Relaxed structures: Pnma Nd2S3(101) on I4/mmm Bi2O2Se(103)

1 cell of Nd2S3(101) on 2 of Bi2O2Se(103), with [010] along [010]; the film is strained by −2.5% and −3.9% in the plane and +3.5% along its normal. The learned potential PET-MAD placed the film on the substrate, for up to three pairs of terminations. DFT then relaxed up to 6 Å on each side of the interface, with the rest of the substrate held and the rest of the film rigid, and the same atoms of each slab alone.

The interface (32 Bi, 32 Nd, 32 O, 48 S and 16 Se atoms), relaxed in r2SCAN+rVV10:
160
Lattice="3.8845 0 0 0 16.8887 0 0 0 64" pbc="T T F"
O 1.914 6.685 6.552
O 3.856 15.13 6.552
Bi 1.919 4.446 7.081
Bi 3.861 12.89 7.081
Se 3.872 1.992 7.346
Se 1.93 10.436 7.346
Bi 3.804 7.522 7.386
Bi 1.862 15.966 7.386
O 3.864 5.377 7.89
O 1.922 13.822 7.89
O 1.933 4.138 9.276
O 3.875 12.583 9.276
Bi 1.938 1.848 9.68
Bi 3.88 10.293 9.68
Se 1.968 7.634 9.91
Se 0.026 16.078 9.91
Bi 3.873 4.982 10.229
Bi 1.931 13.427 10.229
O 3.877 2.798 10.697
O 1.934 11.242 10.697
O 1.942 1.405 12.061
O 0 9.85 12.061
Bi 0 7.597 12.597
Bi 1.942 16.041 12.597
Se 1.942 4.957 12.764
Se 0 13.402 12.764
Bi 0 2.318 12.932
Bi 1.942 10.763 12.932
O 0 0.065 13.467
O 1.942 8.509 13.467
O 0 7.169 14.873
O 1.942 15.614 14.873
Bi 0 4.916 15.408
Bi 1.942 13.361 15.408
Se 1.942 2.277 15.576
Se 0 10.721 15.576
Bi 1.942 8.082 15.743
Bi 0 16.527 15.743
O 1.942 5.829 16.279
O 0 14.274 16.279
O 0 4.489 17.684
O 1.942 12.933 17.684
Bi 0 2.236 18.22
Bi 1.942 10.68 18.22
Se 0 8.041 18.387
Se 1.942 16.485 18.387
Bi 1.942 5.402 18.555
Bi 0 13.846 18.555
O 1.942 3.149 19.09
O 0 11.593 19.09
O 0 1.809 20.496
O 1.942 10.253 20.496
Bi 1.942 8 21.032
Bi 0 16.444 21.032
Se 0 5.361 21.199
Se 1.942 13.805 21.199
Bi 1.942 2.721 21.366
Bi 0 11.166 21.366
O 1.942 0.469 21.902
O 0 8.913 21.902
O 1.989 7.501 23.291
O 3.852 16.057 23.291
Bi 3.838 13.876 23.771
Se 1.915 11.128 23.967
Bi 2.053 5.253 24.124
Bi 0.06 8.35 24.162
Bi 1.92 0.064 24.268
Se 0.015 2.705 24.321
O 1.894 14.705 24.662
O 0.08 6.222 24.813
O 3.772 13.335 25.999
Bi 3.646 11.194 26.252
O 2.197 4.86 26.392
Se 2.004 8.308 26.716
Se 3.791 16.646 26.71
Bi 2.527 2.762 26.917
Bi 1.987 14.402 26.969
Bi 3.735 6.272 27.32
O 1.824 11.852 27.295
O 0.291 3.287 28.167
Nd 1.607 11.389 29.519
S 3.476 13.633 29.478
S 3.532 9.449 29.859
S 2.818 5.991 29.959
Nd 0.95 3.773 30.369
S 1.238 0.532 31.436
Nd 1.421 14.725 31.45
Nd 1.504 8.094 31.578
S 2.99 3.316 32.156
S 1.375 11.879 32.159
S 3.345 14.748 33.386
Nd 3.226 0.796 33.544
S 1.285 6.22 33.549
S 3.339 9.033 33.484
Nd 3.305 11.84 34.083
Nd 3.225 4.579 34.696
S 1.266 2.574 34.844
S 1.344 16.57 35.648
Nd 1.347 8.364 35.655
S 1.346 12.93 35.762
S 3.288 10.278 36.521
S 3.289 6.638 36.641
Nd 3.289 14.841 36.631
S 3.287 3.706 37.462
Nd 1.345 1.683 37.682
Nd 1.345 11.356 38.292
Nd 1.347 5.549 38.573
S 1.346 14.161 38.692
S 3.289 0.06 38.862
S 1.347 8.5 38.944
S 3.287 11.561 40.326
S 1.345 3.108 40.41
S 3.289 5.895 40.576
Nd 3.289 14.508 40.696
Nd 3.288 8.7 40.978
Nd 3.289 1.486 41.59
S 1.348 16.349 41.806
Nd 1.347 5.215 42.638
S 1.344 13.421 42.631
S 1.346 9.781 42.745
S 3.288 7.129 43.504
S 3.289 3.489 43.624
Nd 3.289 11.693 43.614
S 3.287 0.557 44.445
Nd 1.345 15.423 44.665
Nd 1.345 8.207 45.275
Nd 1.347 2.4 45.556
S 1.346 11.012 45.675
S 3.289 13.799 45.845
S 1.347 5.351 45.927
S 3.287 8.412 47.309
S 1.345 16.848 47.394
S 3.289 2.746 47.559
Nd 3.289 11.359 47.679
Nd 3.288 5.551 47.961
Nd 3.289 15.225 48.573
S 1.348 13.2 48.789
Nd 1.347 2.066 49.621
S 1.344 10.272 49.614
S 1.346 6.632 49.728
S 3.288 3.98 50.487
S 3.289 0.34 50.607
Nd 3.289 8.544 50.597
S 3.289 14.33 51.438
Nd 1.347 12.33 51.617
Nd 1.345 5.04 52.308
Nd 1.347 16.164 52.74
S 1.347 7.829 52.824
S 3.291 10.649 52.868
S 1.347 2.23 52.971
S 1.347 13.617 54.259
S 3.289 5.169 54.441
S 3.289 16.416 54.749
Nd 3.288 8.243 54.927
Nd 3.286 2.161 55.002
Nd 3.29 12.064 55.312
S 1.347 10.152 56.047
S 1.343 7.057 56.99
S 1.346 3.042 57.064
Nd 3.286 5.113 57.26

The strained slab of Pnma Nd2S3(101) alone (32 Nd and 48 S atoms), relaxed in r2SCAN+rVV10:
80
Lattice="3.8845 0 0 0 16.8887 0 0 0 43.2" pbc="T T F"
Nd 1.351 11.838 7.757
S 3.293 9.928 7.945
S 3.293 13.873 7.909
S 3.293 6.798 8.857
Nd 1.351 4.939 9.646
Nd 1.351 8.691 9.882
Nd 1.35 14.744 9.917
S 1.35 0.467 10.102
S 3.293 3.307 10.537
S 1.351 11.729 10.464
S 3.293 14.676 11.877
S 1.351 6.288 12.002
S 3.293 9.094 11.97
Nd 3.292 0.764 12.055
Nd 3.293 11.864 12.514
Nd 3.293 4.567 13.172
S 1.35 2.599 13.326
Nd 1.351 8.37 14.129
S 1.349 16.576 14.121
S 1.35 12.935 14.236
S 3.293 10.284 14.995
S 3.294 6.643 15.115
Nd 3.293 14.847 15.104
S 3.292 3.712 15.935
Nd 1.349 1.689 16.155
Nd 1.35 11.362 16.766
Nd 1.351 5.555 17.046
S 1.35 14.167 17.166
S 3.293 0.065 17.336
S 1.352 8.505 17.418
S 3.291 11.566 18.799
S 1.349 3.114 18.884
S 3.293 5.901 19.05
Nd 3.293 14.513 19.17
Nd 3.292 8.705 19.451
Nd 3.294 1.491 20.064
S 1.352 16.355 20.279
Nd 1.351 5.221 21.112
S 1.349 13.427 21.105
S 1.35 9.786 21.219
S 3.293 7.135 21.978
S 3.294 3.494 22.098
Nd 3.293 11.698 22.088
S 3.292 0.563 22.919
Nd 1.349 15.429 23.139
Nd 1.35 8.213 23.749
Nd 1.351 2.406 24.029
S 1.35 11.018 24.149
S 3.293 13.805 24.319
S 1.352 5.356 24.401
S 3.291 8.418 25.783
S 1.349 16.853 25.867
S 3.293 2.752 26.033
Nd 3.293 11.364 26.153
Nd 3.292 5.556 26.434
Nd 3.294 15.231 27.047
S 1.352 13.206 27.262
Nd 1.351 2.071 28.095
S 1.349 10.278 28.088
S 1.35 6.637 28.202
S 3.293 3.986 28.961
S 3.294 0.345 29.081
Nd 3.293 8.549 29.071
S 3.293 14.335 29.911
Nd 1.351 12.336 30.091
Nd 1.349 5.045 30.782
Nd 1.352 16.17 31.214
S 1.351 7.835 31.298
S 3.295 10.655 31.342
S 1.351 2.235 31.445
S 1.351 13.622 32.733
S 3.293 5.175 32.914
S 3.293 16.422 33.223
Nd 3.293 8.248 33.401
Nd 3.29 2.166 33.475
Nd 3.294 12.07 33.785
S 1.351 10.157 34.521
S 1.35 3.048 35.538
S 1.347 7.062 35.464
Nd 3.29 5.119 35.734
